Relaxed structures from a DFT study of an N vacancy near the interface of Si3N4 on Si(001)

They can include metastable forms and reference structures, such as a clean host or a free molecule. Learned potentials proposed many of the starting structures, and made any amorphous part.

A periodic cell (H36N143Si326, charge -1), relaxed in HSE06:
505
Lattice="11.5491 11.5491 0 -11.5491 11.5491 0 0.5542 0.4135 28.1478" pbc="T T T"
Si -4.988 8.948 0.004
Si 6.571 8.949 0.031
N -4.668 15.086 0.042
N 6.875 15.085 0.036
N -0.125 5 0.107
N -4.998 10.637 0.099
N 6.56 10.637 0.125
N -0.127 16.553 0.111
H 0.093 17.532 0.246
H 0.105 5.974 0.254
N -7.494 15.483 0.468
N 4.05 15.499 0.462
N -7.385 11.773 0.554
N 4.16 11.778 0.573
Si -1.839 12 0.796
Si 9.719 12.009 0.797
Si -1.618 4.549 0.974
Si -1.831 8.473 0.956
Si -1.609 16.096 0.992
Si -1.813 20.032 0.957
Si 2.499 3.459 1.141
Si 2.497 15.015 1.141
Si -8.99 11.522 1.222
Si 2.553 11.522 1.236
Si -5.895 15.351 1.218
Si 5.649 15.356 1.212
Si 2.827 7.723 1.348
Si 2.826 19.272 1.346
Si -5.9 11.411 1.394
Si 5.647 11.413 1.41
Si -6.327 7.837 1.54
Si 5.222 7.836 1.554
Si -1.582 2.367 2.22
Si -1.581 13.909 2.222
Si 2.135 5.658 2.348
Si 2.133 17.209 2.349
Si -1.772 6.388 2.367
Si -1.764 17.942 2.373
Si -5.656 5.813 2.508
Si -1.917 10.202 2.481
Si 9.643 10.209 2.483
Si -5.656 17.359 2.514
Si -9.377 9.644 2.576
Si 2.17 9.641 2.583
Si -5.554 13.461 2.574
Si 5.993 13.468 2.575
Si -9.275 13.352 2.701
Si 2.274 13.357 2.703
Si -5.828 9.681 2.921
Si 5.721 9.681 2.933
Si 0.188 6.054 3.699
Si -3.514 13.707 3.728
Si 8.035 13.71 3.727
Si 0.192 17.604 3.705
Si 0.206 2.148 3.787
Si -3.668 6.051 3.771
Si 0.101 9.882 3.767
Si 0.206 13.696 3.789
Si -3.665 17.602 3.772
Si 0.107 21.434 3.769
Si 3.973 5.772 3.891
Si 3.974 17.322 3.888
Si -3.724 9.848 3.953
Si 7.831 9.851 3.952
Si -7.4 13.477 4.056
Si 4.149 13.479 4.059
Si -7.701 9.737 4.217
Si 3.845 9.736 4.226
Si -3.623 4.079 5.12
Si 0.18 4.108 5.111
Si 0.165 7.925 5.142
Si -3.621 15.628 5.119
Si 0.18 15.656 5.114
Si 0.17 19.476 5.145
Si 0.165 0.225 5.196
Si -3.698 7.886 5.243
Si 7.853 7.888 5.243
Si -3.657 11.816 5.231
Si 0.164 11.771 5.197
Si 7.892 11.818 5.229
Si 3.949 7.7 5.321
Si -7.503 15.475 5.304
Si 4.046 15.477 5.304
Si 3.951 19.251 5.316
Si -7.544 11.67 5.497
Si 4.004 11.672 5.499
Si -1.725 4.057 6.519
Si -1.724 15.604 6.521
Si 2.06 4.032 6.564
Si -5.622 7.836 6.603
Si 2.018 7.849 6.615
Si 5.929 7.839 6.603
Si -1.743 7.858 6.555
Si -1.742 11.725 6.604
Si 9.807 11.728 6.603
Si -5.532 15.58 6.564
Si 2.06 15.579 6.567
Si 6.015 15.578 6.565
Si -1.74 19.407 6.555
Si 2.023 19.396 6.615
Si -5.54 11.732 6.69
Si 6.01 11.733 6.691
Si -9.538 11.752 6.69
Si 2.01 11.751 6.692
Si -1.746 2.149 7.921
Si -1.745 5.947 7.94
Si -1.744 13.696 7.922
Si -1.743 17.496 7.941
Si 2.032 2.154 7.988
Si -5.591 5.928 7.966
Si 2.045 5.934 7.962
Si 5.961 5.931 7.964
Si -9.488 9.767 7.978
Si -5.584 9.753 7.981
Si -1.749 9.766 7.958
Si 2.058 9.768 7.982
Si 5.963 9.754 7.982
Si 9.799 9.767 7.955
Si -5.578 13.695 7.985
Si 2.032 13.702 7.992
Si 5.969 13.694 7.987
Si 2.048 17.48 7.963
Si -3.672 5.945 9.317
Si 0.152 5.933 9.342
Si 3.998 5.961 9.287
Si -3.673 9.736 9.347
Si 7.876 9.736 9.345
Si -7.539 9.77 9.311
Si 4.008 9.774 9.314
Si -7.55 13.705 9.297
Si -3.647 13.696 9.322
Si 3.999 13.7 9.303
Si 7.9 13.698 9.322
Si -3.669 17.494 9.318
Si 0.155 17.478 9.343
Si 3.997 17.499 9.295
Si 0.128 2.149 9.351
Si 0.157 9.744 9.361
Si 0.129 13.694 9.355
Si 0.159 21.291 9.355
Si -7.544 11.733 10.596
Si -3.667 11.729 10.611
Si 0.152 11.722 10.64
Si 4 11.732 10.608
Si 7.877 11.73 10.608
Si 11.704 11.723 10.628
Si -3.682 4.064 10.722
Si 0.151 4.06 10.746
Si 3.983 4.074 10.68
Si -3.691 7.814 10.747
Si 3.999 7.847 10.707
Si 7.859 7.816 10.746
Si -3.678 15.611 10.721
Si 0.154 15.604 10.748
Si 3.982 15.612 10.694
Si 4.001 19.39 10.706
Si 0.164 7.815 10.757
Si 0.166 19.363 10.753
Si -5.613 11.771 11.923
Si 5.935 11.767 11.93
Si -1.766 11.668 11.985
Si 2.086 11.746 11.975
Si 9.785 11.67 11.969
Si -9.458 11.751 11.957
Si -5.65 15.639 12.038
Si -1.767 4.072 12.099
Si 2.095 4.081 12.097
Si -5.647 7.823 12.106
Si -1.769 7.781 12.117
Si 2.104 7.829 12.135
Si 5.903 7.827 12.106
Si -1.762 15.611 12.101
Si 2.091 15.612 12.112
Si 5.901 15.631 12.052
Si -1.766 19.326 12.114
Si 2.105 19.372 12.13
Si 2.127 2.102 13.35
Si -5.583 9.868 13.276
Si 5.958 9.866 13.288
Si -1.765 13.604 13.29
Si 9.789 13.605 13.271
Si -5.689 13.682 13.305
Si 5.864 13.671 13.32
Si 2.062 21.403 13.332
Si -1.767 9.751 13.371
Si 9.78 9.755 13.356
Si 2.051 9.851 13.353
Si 2.11 13.637 13.382
Si -1.761 5.916 13.605
Si 2.121 5.926 13.611
Si 5.866 5.91 13.563
Si -1.763 17.459 13.6
Si 2.12 17.467 13.611
Si 5.868 17.456 13.572
Si -3.732 13.593 14.534
Si 7.836 13.565 14.535
Si 0.162 2.026 14.594
Si -7.513 10.018 14.571
Si 4.029 10.005 14.589
Si 0.143 13.54 14.639
Si -3.706 9.738 14.684
Si 0.136 9.749 14.744
Si 7.85 9.735 14.682
Si 0.143 21.325 14.712
Si -7.544 13.748 14.783
Si 4.006 13.723 14.799
Si -3.752 5.855 14.935
Si -3.755 17.39 14.925
Si 0.197 5.936 15.003
Si 0.193 17.457 14.999
Si 4.012 5.911 15.116
Si 4.005 17.454 15.122
Si -3.742 11.736 15.905
Si 7.826 11.715 15.931
Si -7.448 8.208 15.962
Si 4.11 8.195 15.981
Si 11.625 11.725 16.015
Si 0.158 3.794 16.097
Si 7.766 7.862 16.147
Si 0.045 11.681 16.07
Si -7.555 11.837 16.117
Si 3.985 11.816 16.141
Si -3.74 15.3 16.105
Si 0.125 15.324 16.126
Si 7.848 15.287 16.081
Si -3.758 7.88 16.164
Si 0.274 19.524 16.243
Si 0.283 7.969 16.3
Si -7.565 15.343 16.581
Si 3.965 15.32 16.591
H -1.923 9.817 17.088
H 9.609 9.806 17.12
Si -1.764 3.153 17.28
Si -1.936 12.22 17.299
Si 9.67 12.232 17.276
Si -1.817 14.697 17.299
Si -1.815 19.866 17.308
Si -1.8 8.34 17.364
Si -5.655 8.526 17.439
Si 2.381 8.641 17.438
Si -5.55 11.725 17.39
Si 1.96 11.735 17.417
Si 6.006 11.67 17.4
Si -9.571 11.79 17.385
Si 2.343 20.228 17.383
Si 5.897 8.483 17.469
Si 6.157 14.739 17.649
Si 1.804 3.318 17.728
Si -5.417 14.755 17.708
Si 1.757 14.802 17.757
N -5.502 10.136 18.151
N 6.076 10.092 18.174
N -9.442 10.247 18.24
N 2.178 10.225 18.273
N 1.626 1.643 18.462
N -5.297 13.113 18.499
N 1.533 13.135 18.477
N 6.275 13.076 18.462
N 2.757 18.973 18.529
N 2.806 7.364 18.562
N 5.662 7.283 18.704
N -5.921 7.383 18.721
H 6.393 6.582 18.764
N -1.747 3.988 18.869
N 1.342 4.516 18.942
H -5.148 6.746 18.877
H 0.12 7.023 18.904
H -4.79 10.071 18.884
H 6.813 10.062 18.886
N -1.811 15.539 18.898
N 6.642 15.861 18.942
H 0.026 18.748 18.878
N -4.966 15.849 19.004
N 1.304 16.027 18.966
Si 4.213 6.707 19.409
N -0.239 9.598 19.394
Si 9.937 11.159 19.39
N 4.001 16.636 19.422
Si 4.164 18.37 19.39
N -0.408 21.446 19.427
N 4.047 4.955 19.501
Si 1.347 18.888 19.523
Si 1.383 7.372 19.583
Si -1.648 8.797 19.643
Si -2.414 11.602 19.556
Si -1.713 20.273 19.618
Si -3.325 4.061 19.668
Si -0.215 4.256 19.748
Si -3.38 15.668 19.714
Si 1.274 10.09 19.809
Si -0.264 15.746 19.765
Si 1.255 21.708 19.776
Si 0.791 1.374 20.027
Si 0.645 12.825 20.022
N 8.768 10.083 20.125
Si -4.446 12.796 20.101
N -2.769 10.028 20.174
N -1.036 12.376 20.221
N 10.684 12.421 20.208
Si 6.419 13.237 20.219
Si 5.359 15.838 20.177
Si 2.469 4.877 20.275
Si -6.191 15.564 20.349
Si 2.453 16.441 20.253
H 10.067 13.2 20.407
N 1.64 20.286 20.529
N 0.511 2.927 20.643
N 1.863 8.742 20.578
N 7.829 14.168 20.616
N 0.424 14.4 20.647
N 5.102 14.245 20.699
N -3.913 14.321 20.728
N 1.79 6.329 20.846
H -7.52 10.244 20.841
N -9.937 11.549 20.783
N 1.541 11.518 20.825
N 1.733 17.886 20.802
H 3.974 10.136 20.927
N -2.252 7.757 20.999
H -1.364 13.014 20.95
N -2.221 19.33 20.999
N -3.152 5.044 21.082
H 6.135 8.623 21.108
H -5.436 8.702 21.06
N -3.164 16.661 21.121
N 4.251 7.073 21.194
N 4.15 18.709 21.165
N -0.593 5.062 21.263
N -0.6 16.597 21.272
N -5.507 12.192 21.407
N 6.008 12.12 21.515
Si 2.577 19.27 21.507
H -5.025 5.766 21.591
Si 2.689 7.675 21.552
Si -3.197 9.172 21.613
Si 8.368 9.228 21.602
N 5.771 16.643 21.648
H -5.003 17.153 21.604
Si -1.949 6.16 21.672
N 6.643 9.237 21.742
N -4.928 9.266 21.737
Si -1.926 17.721 21.7
N 3.106 4.354 21.821
N -7.519 10.442 21.84
N 3.077 15.922 21.8
N -5.744 16.478 21.765
N 4.003 10.407 21.909
Si -0.281 3.485 22.033
Si -6.537 13.506 21.99
Si -0.314 15.02 22.038
Si 8.321 15.135 21.986
Si -3.274 15.208 22.046
Si 4.328 5.631 22.222
Si -5.826 10.648 22.248
Si -8.835 11.526 22.174
Si 2.641 11.47 22.212
N -8.276 13.176 22.225
Si 4.887 13.337 22.157
Si 4.277 17.244 22.193
Si 5.712 10.584 22.294
N -1.746 2.77 22.372
H 0.075 8.698 22.416
N 3.175 13.118 22.364
N -1.797 14.319 22.361
H 0.064 20.306 22.466
Si 2.539 3.087 22.818
H -0.486 11.449 22.807
H 11.029 11.591 22.799
Si 2.503 14.649 22.82
N -0.205 7.96 23.05
N -0.221 19.525 23.043
N 2.473 8.048 23.135
N 2.426 19.651 23.09
N 0.851 3.016 23.197
N -2.576 9.525 23.244
N 8.988 9.554 23.232
N 0.819 14.595 23.206
N -2.244 6.413 23.418
N -2.233 17.986 23.437
N -6.063 13.623 23.747
N 8.017 15.355 23.698
Si -1.701 8.079 23.815
N 2.099 10.834 23.8
N -9.413 10.892 23.763
N -0.649 11.518 23.809
N 10.907 11.534 23.808
N 5.446 13.58 23.816
N -3.511 15.385 23.755
Si -1.707 19.653 23.826
N 4.244 5.926 23.922
Si 1.144 7.421 23.927
N -3.305 12.496 23.856
N 8.239 12.499 23.87
Si -2.428 13.967 23.907
Si 9.128 13.966 23.896
N 4.223 17.491 23.9
Si 1.132 19.001 23.927
N 6.072 10.827 24.007
N -5.488 10.864 23.967
N 1.386 5.778 24.101
N 1.377 17.359 24.102
H -7.1 7.953 24.2
Si -2.311 11.07 24.173
Si 9.246 11.088 24.183
H 4.449 7.925 24.272
Si 2.689 9.249 24.309
Si 2.691 20.84 24.27
N 3.098 3.503 24.367
Si 6.6 12.434 24.445
Si -4.949 12.46 24.412
N 3.078 15.071 24.364
Si -3.139 5.324 24.469
H 0.622 5.274 24.537
H 0.61 16.846 24.522
Si -3.121 16.902 24.51
Si 2.852 5.181 24.741
N 4.32 8.829 24.714
N -7.229 8.852 24.651
Si 2.838 16.747 24.741
Si 0.827 23.109 24.749
Si 0.464 2.752 24.827
Si 0.811 11.535 24.77
Si 0.458 14.298 24.834
N -4.499 6.283 24.879
N -4.484 17.851 24.909
Si 5.517 5.632 25.024
Si -7.046 14.337 25.03
Si 5.496 17.186 25.004
N -1.244 2.525 25.058
N -1.25 14.077 25.066
Si 4.465 14.338 25.06
Si -5.968 9.793 25.243
N 1.422 8.437 25.319
Si 5.578 9.778 25.291
N 1.43 20.03 25.298
N 1.318 1.495 25.524
N -1.429 8.398 25.545
N 1.303 13.032 25.53
N -1.427 19.968 25.549
N -2.73 10.836 25.849
N -6.292 15.676 25.786
N 5.231 15.687 25.779
N 0.418 4.085 25.9
N 8.82 10.841 25.859
N 0.421 15.635 25.899
N -2.421 4.884 26.008
N -2.395 16.46 26.037
N 0.355 10.716 26.147
N 0.364 22.289 26.128
Si -1.222 3.727 26.244
Si 0.129 9.039 26.248
N -4.958 12.564 26.163
N 6.587 12.559 26.191
Si 0.134 20.616 26.24
N -4.55 8.838 26.26
N 7 8.839 26.294
Si -2.711 9.222 26.338
N -7.595 13.269 26.281
N 3.934 13.274 26.311
Si -1.217 15.28 26.255
Si -4.771 7.071 26.424
Si 8.838 9.231 26.355
N 2.836 5.319 26.483
Si 6.781 7.071 26.46
N -6.768 10.575 26.501
N 4.775 10.578 26.534
N 2.825 16.885 26.484
N 5.211 6.501 26.576
N 5.201 18.067 26.55
Si -9.209 13.266 26.92
Si 2.317 13.261 26.937
H -7.485 10.028 26.955
H 4.049 10.041 26.984
Si -3.539 11.937 27.015
Si 8.009 11.938 27.034
Si -6.488 12.177 26.98
Si 5.05 12.183 27.001
Si 4.459 5.041 27.066
Si 4.451 16.612 27.061
Si 1.44 4.562 27.158
Si 1.436 16.116 27.161
H -1.279 3.248 27.627
H -1.27 14.797 27.636
Si -2.957 5.086 27.671
N -3.755 6.584 27.679
Si -2.946 16.64 27.698
N -3.747 18.137 27.712
Si 0.453 11.073 27.822
Si 0.463 22.644 27.807
N 2.091 3.173 27.932
N -2.513 12.87 27.899
N 9.039 12.875 27.907
N 2.08 14.727 27.938
N -2.704 8.999 28.049
N 0.057 9.253 28.02
N -9.496 11.891 27.982
N 2.039 11.885 27.999
N 0.064 20.824 28.007
H -3.161 7.318 28.052
H 3 8.32 28.067
N 8.856 9.004 28.063
H -3.777 14.533 28.13
H 7.768 14.532 28.131
H -3.149 18.871 28.078
H 2.995 19.866 28.065
